Relaxed structures from a DFT study of the reaction (Cp)* → cyclo[CCHCHCHCH]* + H* on Rh(111) precovered with 3.0 I per nm²

They can include metastable forms and reference structures, such as a clean host or a free molecule. Learned potentials proposed many of the starting structures, and made any amorphous part.

A slab (I3Rh64), relaxed in rev-vdW-DF2 with the first 32 atoms held:
67
Lattice="10.7803 0 0 -5.3901 9.336 0 0 0 22.5" pbc="T T F"
Rh 0 1.556 6
Rh 2.695 1.556 6
Rh 5.39 1.556 6
Rh 8.085 1.556 6
Rh -1.347 3.89 6
Rh 1.347 3.89 6
Rh 4.043 3.89 6
Rh 6.738 3.89 6
Rh -2.695 6.224 6
Rh 0 6.224 6
Rh 2.695 6.224 6
Rh 5.39 6.224 6
Rh -4.043 8.558 6
Rh -1.348 8.558 6
Rh 1.348 8.558 6
Rh 4.043 8.558 6
Rh 1.347 0.778 8.2
Rh 4.043 0.778 8.2
Rh 6.738 0.778 8.2
Rh 9.433 0.778 8.2
Rh 0 3.112 8.2
Rh 2.695 3.112 8.2
Rh 5.39 3.112 8.2
Rh 8.085 3.112 8.2
Rh -1.347 5.446 8.2
Rh 1.347 5.446 8.2
Rh 4.043 5.446 8.2
Rh 6.738 5.446 8.2
Rh -2.695 7.78 8.2
Rh 0 7.78 8.2
Rh 2.695 7.78 8.2
Rh 5.39 7.78 8.2
Rh 2.692 0.003 10.37
Rh 5.388 0.006 10.405
Rh 8.079 0.004 10.369
Rh 1.347 2.327 10.367
Rh 4.038 2.333 10.379
Rh 6.735 2.333 10.378
Rh 9.426 2.326 10.367
Rh -0.004 4.672 10.355
Rh 2.702 4.672 10.369
Rh 5.385 4.67 10.367
Rh 8.074 4.671 10.371
Rh -1.351 7.013 10.365
Rh 1.344 7.015 10.367
Rh 4.042 7.011 10.367
Rh 6.73 7.01 10.37
Rh 5.388 9.327 10.38
Rh 5.383 1.548 12.549
Rh -0.008 1.592 12.51
Rh -1.337 3.905 12.52
Rh 1.321 3.906 12.522
Rh -2.686 6.204 12.512
Rh -0.005 6.212 12.523
Rh 2.679 6.209 12.514
Rh 5.385 6.241 12.526
Rh 2.657 1.579 12.573
Rh 8.105 1.577 12.573
Rh 3.982 3.928 12.561
Rh 6.779 3.926 12.557
Rh -4.067 8.538 12.568
Rh -1.335 8.528 12.582
Rh 1.327 8.532 12.576
Rh 4.057 8.536 12.576
I 5.378 3.231 14.701
I -2.721 9.293 14.73
I 2.723 9.3 14.732
